Relaxed surfaces of Hf2N (P42/mnm)

Miller indices refer to the conventional cell with roughly a = 5.3 Å, c = 3.2 Å. A slab's termination, or an adsorbate's site, needn't be the most stable one. Unless it was free, the lattice is the bulk crystal's, which may come from another functional.

A (211) slab (24 Hf and 12 N atoms), relaxed in r2SCAN with the first 12 atoms held:
36
Lattice="6.2381 0 0 2.852 7.6897 0 0 0 25.7386" pbc="T T F"
Hf 5.62 5.841 11.342
Hf 2.501 5.506 11.69
N 2.852 0.316 11.909
N 4.278 4.161 11.909
Hf 6.055 2.815 12.128
Hf 2.936 2.481 12.476
Hf 1.075 0.152 13.262
Hf 7.046 7.508 13.611
N 1.159 2.317 13.83
N 2.585 6.162 13.83
Hf 4.362 4.816 14.049
Hf 7.481 4.482 14.397
Hf 2.651 2.08 7.553
Hf 5.887 1.352 7.946
N 1.43 0.147 7.987
N 2.763 4.02 8.178
Hf 6.129 6.749 8.355
Hf 3.008 6.119 8.689
Hf 7.293 3.846 9.45
Hf 4.184 3.484 9.773
N 7.427 6.01 9.948
N 5.951 2.141 9.961
Hf 1.564 0.831 10.225
Hf 4.677 0.455 10.612
Hf 5.572 2.178 15.127
Hf 2.447 1.801 15.514
N 4.298 0.492 15.777
N 5.674 4.312 15.79
Hf 2.679 6.838 15.966
Hf 5.808 6.476 16.289
Hf 3.855 4.203 17.05
Hf 6.972 3.574 17.383
N 4.1 6.302 17.56
Hf 4.362 1.281 17.793
N 2.581 2.485 17.752
Hf 1.36 0.553 18.186

A (111) slab (20 Hf and 10 N atoms), relaxed in r2SCAN with the first 12 atoms held:
30
Lattice="6.2381 0 0 1.693 6.0039 0 0 0 26.2937" pbc="T T F"
Hf 3.203 2.424 10.967
N 1.426 1.079 11.19
Hf 6.322 2.853 11.19
Hf 4.461 5.31 11.19
Hf 7.58 5.738 11.413
N 4.545 3.441 12.42
Hf 1.51 1.143 13.427
Hf 4.629 1.571 13.65
Hf 2.768 4.029 13.65
N 7.664 5.802 13.65
Hf 5.887 4.457 13.873
N 2.852 2.159 14.88
N 7.896 5.977 7.917
N 3.176 2.404 8.571
Hf 4.885 3.698 8.625
Hf 4.454 0.595 8.779
Hf 1.781 4.125 8.779
Hf 1.382 1.046 8.909
N 6.256 4.736 9.946
Hf 7.75 5.867 15.904
Hf 2.932 0.282 16.125
Hf 1.067 2.746 16.125
N 5.987 4.532 16.118
Hf 4.182 3.166 16.324
N 1.167 0.883 17.337
Hf 6.022 4.559 18.308
Hf 5.616 1.496 18.486
Hf 2.964 4.999 18.486
Hf 2.506 1.897 18.694
N 4.247 3.215 18.739

A (210) slab (40 Hf and 20 N atoms), relaxed in r2SCAN with the first 22 atoms held:
60
Lattice="6.4996 0 0 0 11.9063 0 0 0 26.9063" pbc="T T F"
Hf 0 5.466 11.343
Hf 3.25 5.466 11.343
Hf 1.625 10.987 11.559
Hf 4.875 10.987 11.559
N 1.625 1.191 12.263
N 4.875 1.191 12.263
Hf 1.625 3.3 12.966
Hf 4.875 3.3 12.966
Hf 0 8.822 13.182
Hf 3.25 8.822 13.182
N 0 4.763 13.453
N 3.25 4.763 13.453
Hf 0 0.703 13.725
Hf 3.25 0.703 13.725
Hf 1.625 6.225 13.941
Hf 4.875 6.225 13.941
N 1.625 8.334 14.644
N 4.875 8.334 14.644
Hf 1.625 10.444 15.347
Hf 4.875 10.444 15.347
Hf 0 4.059 15.563
Hf 3.25 4.059 15.563
N 1.625 10.751 8.014
Hf 1.625 0.825 8.415
Hf 4.875 0.814 8.474
N 3.277 2.232 8.549
N 6.472 2.232 8.549
Hf 3.254 6.491 8.541
Hf 6.496 6.491 8.541
Hf 0.006 9.881 8.869
Hf 3.244 9.881 8.869
Hf 1.625 3.797 9.081
Hf 4.875 3.798 9.072
N 1.625 5.936 9.845
N 4.875 5.946 9.85
Hf 1.625 8.019 10.683
Hf 4.875 8.032 10.695
Hf 0.004 1.756 10.838
Hf 3.246 1.756 10.838
N 0.003 9.548 11.058
N 3.247 9.548 11.058
N 3.253 11.883 15.848
N 6.497 11.883 15.848
Hf 3.254 7.77 16.068
Hf 6.496 7.77 16.068
Hf 1.625 1.493 16.211
Hf 4.875 1.506 16.223
N 1.625 3.579 17.056
N 4.875 3.589 17.062
Hf 1.625 5.727 17.834
Hf 4.875 5.728 17.825
Hf 3.256 11.551 18.038
Hf 6.494 11.551 18.038
Hf 0.004 3.034 18.365
Hf 3.246 3.034 18.365
N 0.027 7.293 18.357
N 3.223 7.293 18.357
Hf 1.625 8.711 18.433
Hf 4.875 8.7 18.491
N 4.875 10.681 18.893

A (301) slab (28 Hf and 14 N atoms), relaxed in r2SCAN with the first 18 atoms held:
42
Lattice="5.3247 0 0 0 11.1087 0 0 0 24.7014" pbc="T T F"
Hf 1.573 4.951 10.615
Hf 1.09 10.505 10.615
N 2.662 3.002 10.793
N 0 8.557 10.793
Hf 3.752 1.054 10.971
Hf 4.235 6.608 10.971
Hf 1.09 2.248 12.173
Hf 1.573 7.803 12.173
N 0 0.3 12.351
N 2.662 5.854 12.351
Hf 3.752 3.906 12.528
Hf 4.235 9.46 12.528
Hf 1.09 5.101 13.731
Hf 1.573 10.655 13.731
N 0 3.152 13.908
N 2.662 8.706 13.908
Hf 4.235 1.204 14.086
Hf 3.752 6.758 14.086
Hf 1.119 4.703 7.625
Hf 1.543 10.257 7.625
Hf 4.267 1.193 7.82
N 0.032 2.947 7.813
Hf 3.72 6.748 7.82
N 2.63 8.501 7.813
N 2.693 0.145 9.12
Hf 1.57 2.054 9.105
N 5.294 5.699 9.12
Hf 1.092 7.608 9.105
Hf 4.139 3.821 9.366
Hf 3.848 9.376 9.366
Hf 1.476 2.333 15.335
Hf 1.186 7.887 15.335
N 2.632 0.455 15.582
Hf 4.232 4.1 15.596
N 0.03 6.009 15.582
Hf 3.755 9.655 15.596
N 2.695 3.208 16.888
Hf 1.605 4.961 16.881
N 5.292 8.762 16.888
Hf 1.057 10.515 16.881
Hf 3.782 1.451 17.076
Hf 4.205 7.006 17.076

A (201) slab (20 Hf and 10 N atoms), relaxed in r2SCAN with the first 12 atoms held:
30
Lattice="5.3247 0 0 0 8.4022 0 0 0 24.6411" pbc="T T F"
Hf 3.752 0.136 10.589
N 2.662 2.084 10.776
Hf 1.573 4.031 10.963
Hf 4.235 5.594 11.619
N 0 7.542 11.806
Hf 1.09 1.087 11.992
Hf 3.752 2.65 12.649
N 2.662 4.598 12.835
Hf 1.573 6.545 13.022
Hf 4.235 8.108 13.678
N 0 1.654 13.865
Hf 1.09 3.601 14.052
Hf 4.227 0.727 7.656
N 0.098 2.431 7.802
Hf 1.065 4.304 7.941
Hf 3.686 6.111 8.62
N 2.678 7.99 8.634
Hf 1.594 1.467 8.991
Hf 4.164 3.071 9.528
N 5.309 5.009 9.653
Hf 1.042 6.985 9.823
Hf 3.705 5.155 14.818
N 2.647 7.13 14.988
Hf 1.501 0.666 15.113
Hf 4.256 2.271 15.65
N 0.016 4.149 16.007
Hf 1.024 6.028 16.021
Hf 3.727 7.835 16.7
N 2.76 1.306 16.839
Hf 1.565 3.011 16.985

A (311) slab (28 Hf and 14 N atoms), relaxed in r2SCAN with the first 16 atoms held:
42
Lattice="6.2381 0 0 1.1589 9.8796 0 0 0 25.3298" pbc="T T F"
N 5.704 9.346 10.626
Hf 4.629 1.701 10.761
Hf 2.501 6.852 10.897
N 4.278 5.575 11.373
Hf 6.055 4.298 11.85
Hf 3.927 9.449 11.985
N 2.852 1.803 12.121
Hf 2.936 4.037 12.256
Hf 7.046 9.189 12.392
N 2.585 7.912 12.868
Hf 4.362 6.634 13.345
Hf 1.075 1.906 13.48
N 1.159 4.14 13.616
Hf 1.243 6.374 13.751
Hf 4.194 1.646 13.887
N 5.971 0.369 14.363
Hf 2.61 2.751 7.491
N 2.731 4.813 7.715
Hf 5.856 2.118 8.008
Hf 3.081 6.832 7.985
N 1.43 1.002 8.314
Hf 4.375 9.779 8.841
Hf 1.013 4.85 9.001
N 1.276 7.097 9.015
Hf 1.324 9.288 9.315
Hf 4.123 4.461 9.469
N 5.942 3.25 9.851
Hf 5.578 7.131 10.319
Hf 1.532 2.035 10.375
Hf 2.709 8.998 14.823
Hf 5.542 4.231 14.864
N 5.699 6.456 15.182
Hf 5.838 8.672 15.226
Hf 2.387 3.872 15.392
N 4.241 2.7 15.943
Hf 6.083 1.534 16.238
Hf 3.897 6.626 16.383
N 4.14 8.759 16.504
Hf 3.084 0.905 16.804
Hf 0.715 5.826 16.924
N 2.645 5.06 17.269
Hf 4.299 3.923 17.692

A (102) slab (28 Hf and 14 N atoms), relaxed in r2SCAN with the first 16 atoms held:
42
Lattice="5.3247 0 0 0 11.1342 0 0 0 26.02" pbc="T T F"
N 2.662 10.011 11.067
Hf 3.752 3.401 11.385
Hf 1.09 8.507 11.526
N 0 1.897 11.844
Hf 4.235 6.422 12.162
Hf 1.573 0.393 12.303
N 2.662 4.918 12.621
Hf 3.752 9.443 12.94
Hf 1.09 3.414 13.08
N 0 7.938 13.399
Hf 4.235 1.329 13.717
Hf 1.573 6.434 13.858
N 2.662 10.959 14.176
Hf 3.752 4.35 14.494
Hf 1.09 9.455 14.635
N 0 2.846 14.953
Hf 4.219 10.41 7.694
N 2.568 9.248 8.005
Hf 3.7 2.271 8.466
Hf 1.188 7.775 8.452
N 5.308 0.917 8.676
Hf 4.138 5.405 9.17
Hf 1.604 10.694 9.255
N 2.637 3.887 9.457
Hf 3.757 8.469 9.849
Hf 0.997 2.509 9.959
N 0.033 6.95 10.163
Hf 4.23 0.352 10.661
Hf 1.609 5.494 10.717
Hf 4.272 7.362 15.303
Hf 1.568 1.37 15.359
N 2.695 5.906 15.857
Hf 3.659 10.347 16.061
Hf 1.095 4.387 16.171
N 5.299 8.969 16.563
Hf 4.266 2.163 16.765
Hf 1.476 7.451 16.85
N 2.646 0.805 17.344
Hf 3.85 5.082 17.568
Hf 1.037 10.585 17.554
N 5.23 3.608 18.015
Hf 1.556 2.446 18.326

A (110) slab (16 Hf and 8 N atoms), relaxed in r2SCAN with the first 10 atoms held:
24
Lattice="3.2498 0 0 0 7.5302 0 0 0 29.3777" pbc="T T F"
N 0 0 12.806
Hf 1.625 1.541 12.806
N 1.625 3.765 12.806
Hf 1.625 5.989 12.806
Hf 0 3.765 14.347
Hf 0 0 15.03
N 1.625 0 16.571
Hf 1.625 2.224 16.571
N 0 3.765 16.571
Hf 1.625 5.306 16.571
Hf 0 0 7.656
Hf 1.625 2.258 9.024
N 0 3.765 8.97
Hf 1.625 5.273 9.024
N 1.625 0 9.07
Hf 0 0 10.592
Hf 0 3.765 11.276
Hf 0 0 18.101
Hf 0 3.765 18.785
N 1.625 3.765 20.308
N 0 0 20.408
Hf 1.625 1.508 20.354
Hf 1.625 6.023 20.354
Hf 0 3.765 21.721

A (112) slab (28 Hf and 14 N atoms), relaxed in r2SCAN with the first 18 atoms held:
42
Lattice="7.5302 0 0 0 8.2016 0 0 0 24.8326" pbc="T T F"
Hf 0 4.617 10.484
Hf 3.765 3.99 10.754
N 0 2.575 11.365
N 0 6.676 11.365
Hf 2.224 6.676 11.365
Hf 5.306 6.676 11.365
Hf 3.765 1.16 11.976
Hf 0 0.534 12.246
Hf 1.541 3.219 12.857
N 3.765 3.219 12.857
Hf 5.989 3.219 12.857
N 3.765 7.32 12.857
Hf 0 5.905 13.468
Hf 3.765 5.278 13.738
N 0 3.863 14.349
N 0 7.964 14.349
Hf 2.224 7.964 14.349
Hf 5.306 7.964 14.349
Hf 0 3.175 7.671
Hf 3.765 2.872 7.863
N 0 5.294 8.246
N 0 1.279 8.522
Hf 2.186 5.302 8.476
Hf 5.344 5.302 8.476
Hf 3.765 8.001 9.11
Hf 0 7.451 9.195
N 3.765 1.92 9.779
Hf 1.55 1.944 9.913
Hf 5.981 1.944 9.913
N 3.765 6.005 9.884
Hf 3.765 2.513 14.974
Hf 0 1.771 15.173
Hf 1.544 4.453 15.849
Hf 5.986 4.453 15.849
N 3.765 0.518 15.883
N 3.765 4.619 15.937
Hf 0 7.142 16.399
Hf 3.765 6.67 16.588
N 0 5.167 16.989
Hf 2.054 1.062 17.194
Hf 5.476 1.062 17.194
N 0 0.876 17.378
